Relaxed structures from a DFT study of these cases:
- Ag (Fm-3m)
- pseudomorphic Ag on bare θ-TaN(0001), ending in Ta

They can include metastable forms and reference structures, such as a clean host or a free molecule. Learned potentials proposed many of the starting structures, and made any amorphous part.

A clean slab (N3Ta4), relaxed in r2SCAN+rVV10 with the first 3 atoms held:
7
Lattice="2.5375 -1.465 0 0 2.93 0 0 0 30.6" pbc="T T F"
Ta 0 0 2
N 0.846 1.465 3.44
Ta 0 0 4.88
N 0.846 1.465 6.323
Ta 0 0 7.77
N 0.846 1.465 9.178
Ta 0 0 10.646

Whole layers (AgN3Ta4, net moment 0.3 μB), relaxed in r2SCAN+rVV10 with the first 3 atoms held:
8
Lattice="2.5375 -1.465 0 0 2.93 0 0 0 30.6" pbc="T T F"
Ta 0 0 2
N 0.846 1.465 3.44
Ta 0 0 4.88
N 0.846 1.465 6.324
Ta 2.537 -1.465 7.769
N 0.845 1.465 9.183
Ta 2.537 -1.465 10.656
Ag 1.691 0 13.062

Whole layers (AgN3Ta4, net moment 0.5 μB), relaxed in r2SCAN+rVV10 with the first 3 atoms held:
8
Lattice="2.5375 -1.465 0 0 2.93 0 0 0 30.6" pbc="T T F"
Ta 0 0 2
N 0.846 1.465 3.44
Ta 0 0 4.88
N 0.846 1.465 6.323
Ta 0 0 7.768
N 0.846 1.465 9.183
Ta 0 0 10.659
Ag 0 0 13.352

Whole layers (AgN3Ta4, net moment 0.6 μB), relaxed in r2SCAN+rVV10 with the first 3 atoms held:
8
Lattice="2.5375 -1.465 0 0 2.93 0 0 0 30.6" pbc="T T F"
Ta 0 0 2
N 0.846 1.465 3.44
Ta 0 0 4.88
N 0.846 1.465 6.323
Ta 0 0 7.768
N 0.846 1.465 9.183
Ta 0 0 10.653
Ag 0.847 1.463 13.005

A clean slab (N3Ta4), relaxed in PBEsol with the first 3 atoms held:
7
Lattice="2.5375 -1.465 0 0 2.93 0 0 0 30.6" pbc="T T F"
Ta 0 0 2
N 0.846 1.465 3.44
Ta 0 0 4.88
N 0.846 1.465 6.318
Ta 0 0 7.758
N 0.846 1.465 9.165
Ta 0 0 10.616

Whole layers (AgN3Ta4), relaxed in PBEsol with the first 3 atoms held:
8
Lattice="2.5375 -1.465 0 0 2.93 0 0 0 30.6" pbc="T T F"
Ta 0 0 2
N 0.846 1.465 3.44
Ta 0 0 4.88
N 0.846 1.465 6.316
Ta 0 0 7.756
N 0.846 1.465 9.166
Ta 0 0 10.626
Ag 0.846 1.465 12.942

A clean slab (N3Ta4), relaxed in rev-vdW-DF2 with the first 3 atoms held:
7
Lattice="2.5375 -1.465 0 0 2.93 0 0 0 30.6" pbc="T T F"
Ta 0 0 2
N 0.846 1.465 3.44
Ta 0 0 4.88
N 0.846 1.465 6.33
Ta 0 0 7.783
N 0.846 1.465 9.201
Ta 0 0 10.669

Whole layers (AgN3Ta4), relaxed in rev-vdW-DF2 with the first 3 atoms held:
8
Lattice="2.5375 -1.465 0 0 2.93 0 0 0 30.6" pbc="T T F"
Ta 0 0 2
N 0.846 1.465 3.44
Ta 0 0 4.88
N 0.846 1.465 6.328
Ta 0 0 7.781
N 0.846 1.465 9.202
Ta 0 0 10.678
Ag 0.846 1.465 13.038

A clean slab (N3Ta4), relaxed in RPBE with the first 3 atoms held:
7
Lattice="2.5375 -1.465 0 0 2.93 0 0 0 30.6" pbc="T T F"
Ta 0 0 2
N 0.846 1.465 3.44
Ta 0 0 4.88
N 0.846 1.465 6.346
Ta 0 0 7.813
N 0.846 1.465 9.247
Ta 0 0 10.729

Whole layers (AgN3Ta4), relaxed in RPBE with the first 3 atoms held:
8
Lattice="2.5375 -1.465 0 0 2.93 0 0 0 30.6" pbc="T T F"
Ta 0 0 2
N 0.846 1.465 3.44
Ta 0 0 4.88
N 0.846 1.465 6.345
Ta 0 0 7.812
N 0.846 1.465 9.251
Ta 0 0 10.741
Ag 0.846 1.465 13.179

Whole layers (Ag2N3Ta4, net moment 0.3 μB), relaxed in r2SCAN+rVV10 with the first 3 atoms held:
9
Lattice="2.5375 -1.465 0 0 2.93 0 0 0 30.6" pbc="T T F"
Ta 0 0 2
N 0.846 1.465 3.44
Ta 0 0 4.88
N 0.846 1.465 6.33
Ta 0 0 7.767
N 0.846 1.465 9.195
Ta 0 0 10.646
Ag 0.846 1.465 12.995
Ag 0 0 15.299

Whole layers (Ag2N3Ta4, net moment 0.3 μB), relaxed in r2SCAN+rVV10 with the first 3 atoms held:
9
Lattice="2.5375 -1.465 0 0 2.93 0 0 0 30.6" pbc="T T F"
Ta 0 0 2
N 0.846 1.465 3.44
Ta 0 0 4.88
N 0.846 1.465 6.33
Ta 0 0 7.767
N 0.846 1.464 9.195
Ta 0.001 2.929 10.646
Ag 0.847 1.463 12.993
Ag 1.693 -0.003 15.284

Whole layers (Ag2N3Ta4, net moment 0.3 μB), relaxed in r2SCAN+rVV10 with the first 3 atoms held:
9
Lattice="2.5375 -1.465 0 0 2.93 0 0 0 30.6" pbc="T T F"
Ta 0 0 2
N 0.846 1.465 3.44
Ta 0 0 4.88
N 0.846 1.465 6.328
Ta 0 0 7.769
N 0.846 1.465 9.192
Ta 0.001 0 10.653
Ag 1.693 0 13.061
Ag 0.003 0 15.373

Whole layers (Ag2N3Ta4, net moment 0.3 μB), relaxed in r2SCAN+rVV10 with the first 3 atoms held:
9
Lattice="2.5375 -1.465 0 0 2.93 0 0 0 30.6" pbc="T T F"
Ta 0 0 2
N 0.846 1.465 3.44
Ta 0 0 4.88
N 0.846 1.465 6.325
Ta 0 0 7.768
N 0.846 1.465 9.187
Ta 0 0 10.659
Ag 0 0 13.386
Ag 0.846 1.465 15.73

Whole layers (Ag2N3Ta4, net moment 0.3 μB), relaxed in r2SCAN+rVV10 with the first 3 atoms held:
9
Lattice="2.5375 -1.465 0 0 2.93 0 0 0 30.6" pbc="T T F"
Ta 0 0 2
N 0.846 1.465 3.44
Ta 0 0 4.88
N 0.846 1.466 6.328
Ta 2.537 -1.464 7.768
N 0.845 1.466 9.192
Ta 2.536 -1.463 10.653
Ag 1.687 0.008 13.058
Ag 0.84 1.475 15.358

Whole layers (Ag2N3Ta4), relaxed in PBEsol with the first 3 atoms held:
9
Lattice="2.5375 -1.465 0 0 2.93 0 0 0 30.6" pbc="T T F"
Ta 0 0 2
N 0.846 1.465 3.44
Ta 0 0 4.88
N 0.846 1.465 6.323
Ta 0 0 7.756
N 0.846 1.465 9.178
Ta 0 0 10.62
Ag 0.846 1.465 12.937
Ag 1.692 0 15.206

Whole layers (Ag2N3Ta4), relaxed in rev-vdW-DF2 with the first 3 atoms held:
9
Lattice="2.5375 -1.465 0 0 2.93 0 0 0 30.6" pbc="T T F"
Ta 0 0 2
N 0.846 1.465 3.44
Ta 0 0 4.88
N 0.846 1.465 6.335
Ta 0 0 7.78
N 0.846 1.465 9.213
Ta 2.537 -1.465 10.671
Ag 0.846 1.465 13.024
Ag 1.691 0 15.352

Whole layers (Ag2N3Ta4), relaxed in RPBE with the first 3 atoms held:
9
Lattice="2.5375 -1.465 0 0 2.93 0 0 0 30.6" pbc="T T F"
Ta 0 0 2
N 0.846 1.465 3.44
Ta 0 0 4.88
N 0.846 1.465 6.352
Ta 0 0 7.811
N 0.846 1.465 9.262
Ta 0 0 10.735
Ag 0.846 1.465 13.159
Ag 1.692 0 15.59

Whole layers (Ag3N3Ta4, net moment 0.3 μB), relaxed in r2SCAN+rVV10 with the first 3 atoms held:
10
Lattice="2.5375 -1.465 0 0 2.93 0 0 0 30.6" pbc="T T F"
Ta 0 0 2
N 0.846 1.465 3.44
Ta 0 0 4.88
N 0.846 1.465 6.326
Ta 0 0 7.768
N 0.846 1.465 9.19
Ta 0 0 10.647
Ag 0.846 1.465 13.002
Ag 0 0 15.338
Ag 0.846 1.465 17.658

Whole layers (Ag3N3Ta4, net moment 0.3 μB), relaxed in r2SCAN+rVV10 with the first 3 atoms held:
10
Lattice="2.5375 -1.465 0 0 2.93 0 0 0 30.6" pbc="T T F"
Ta 0 0 2
N 0.846 1.465 3.44
Ta 0 0 4.88
N 0.846 1.465 6.325
Ta 2.537 -1.464 7.767
N 0.845 1.466 9.189
Ta 2.536 -1.463 10.646
Ag 0.843 1.47 13.002
Ag 2.531 -1.454 15.331
Ag 1.684 0.014 17.644

Whole layers (Ag3N3Ta4, net moment 0.3 μB), relaxed in r2SCAN+rVV10 with the first 3 atoms held:
10
Lattice="2.5375 -1.465 0 0 2.93 0 0 0 30.6" pbc="T T F"
Ta 0 0 2
N 0.846 1.465 3.44
Ta 0 0 4.88
N 0.846 1.465 6.324
Ta 0 0 7.768
N 0.846 1.465 9.188
Ta 0 0 10.651
Ag 1.692 0 13.072
Ag 0.847 1.465 15.389
Ag 1.693 0 17.707

Whole layers (Ag3N3Ta4, net moment 0.3 μB), relaxed in r2SCAN+rVV10 with the first 3 atoms held:
10
Lattice="2.5375 -1.465 0 0 2.93 0 0 0 30.6" pbc="T T F"
Ta 0 0 2
N 0.846 1.465 3.44
Ta 0 0 4.88
N 0.846 1.464 6.324
Ta 0.001 2.929 7.768
N 0.847 1.463 9.188
Ta 0.001 2.928 10.651
Ag 1.698 -0.012 13.072
Ag 0.855 1.448 15.385
Ag 0.011 2.91 17.696

Whole layers (Ag3N3Ta4, net moment 0.3 μB), relaxed in r2SCAN+rVV10 with the first 3 atoms held:
10
Lattice="2.5375 -1.465 0 0 2.93 0 0 0 30.6" pbc="T T F"
Ta 0 0 2
N 0.846 1.465 3.44
Ta 0 0 4.88
N 0.846 1.465 6.324
Ta 0 0 7.768
N 0.846 1.465 9.187
Ta 0 0 10.651
Ag 1.692 0 13.076
Ag 0.001 0 15.405
Ag 1.693 0 17.717

Whole layers (Ag3N3Ta4, net moment 0.3 μB), relaxed in r2SCAN+rVV10 with the first 3 atoms held:
10
Lattice="2.5375 -1.465 0 0 2.93 0 0 0 30.6" pbc="T T F"
Ta 0 0 2
N 0.846 1.465 3.44
Ta 0 0 4.88
N 0.846 1.464 6.324
Ta 0.001 2.929 7.768
N 0.847 1.463 9.188
Ta 0.001 2.928 10.651
Ag 1.7 -0.014 13.075
Ag 0.013 2.908 15.401
Ag 0.861 1.439 17.71

Whole layers (Ag3N3Ta4, net moment 0.3 μB), relaxed in r2SCAN+rVV10 with the first 3 atoms held:
10
Lattice="2.5375 -1.465 0 0 2.93 0 0 0 30.6" pbc="T T F"
Ta 0 0 2
N 0.846 1.465 3.44
Ta 0 0 4.88
N 0.846 1.465 6.325
Ta 2.537 1.465 7.767
N 0.845 1.465 9.189
Ta 2.536 1.465 10.646
Ag 0.84 1.465 12.999
Ag 1.682 0 15.322
Ag 0.835 1.465 17.643

Whole layers (Ag3N3Ta4, net moment 0.3 μB), relaxed in r2SCAN+rVV10 with the first 3 atoms held:
10
Lattice="2.5375 -1.465 0 0 2.93 0 0 0 30.6" pbc="T T F"
Ta 0 0 2
N 0.846 1.465 3.44
Ta 0 0 4.88
N 0.846 1.465 6.325
Ta 0 0 7.767
N 0.846 1.464 9.188
Ta 0.001 2.929 10.646
Ag 0.847 1.463 12.999
Ag 1.694 -0.003 15.319
Ag 0.003 2.926 17.633

Whole layers (Ag3N3Ta4), relaxed in PBEsol with the first 3 atoms held:
10
Lattice="2.5375 -1.465 0 0 2.93 0 0 0 30.6" pbc="T T F"
Ta 0 0 2
N 0.846 1.465 3.44
Ta 0 0 4.88
N 0.846 1.465 6.318
Ta 0 0 7.755
N 0.846 1.465 9.171
Ta 0 0 10.619
Ag 0.846 1.465 12.941
Ag 1.691 0 15.239
Ag 2.537 -1.465 17.519

Whole layers (Ag3N3Ta4), relaxed in rev-vdW-DF2 with the first 3 atoms held:
10
Lattice="2.5375 -1.465 0 0 2.93 0 0 0 30.6" pbc="T T F"
Ta 0 0 2
N 0.846 1.465 3.44
Ta 0 0 4.88
N 0.846 1.465 6.331
Ta 0 0 7.781
N 0.846 1.465 9.209
Ta 0 0 10.672
Ag 0.846 1.465 13.032
Ag 1.692 0 15.382
Ag 0 0 17.73

Whole layers (Ag3N3Ta4), relaxed in RPBE with the first 3 atoms held:
10
Lattice="2.5375 -1.465 0 0 2.93 0 0 0 30.6" pbc="T T F"
Ta 0 0 2
N 0.846 1.465 3.44
Ta 0 0 4.88
N 0.846 1.465 6.348
Ta 0 0 7.811
N 0.846 1.465 9.257
Ta 0 0 10.734
Ag 0.846 1.465 13.161
Ag 1.692 0 15.607
Ag 2.537 -1.465 18.074
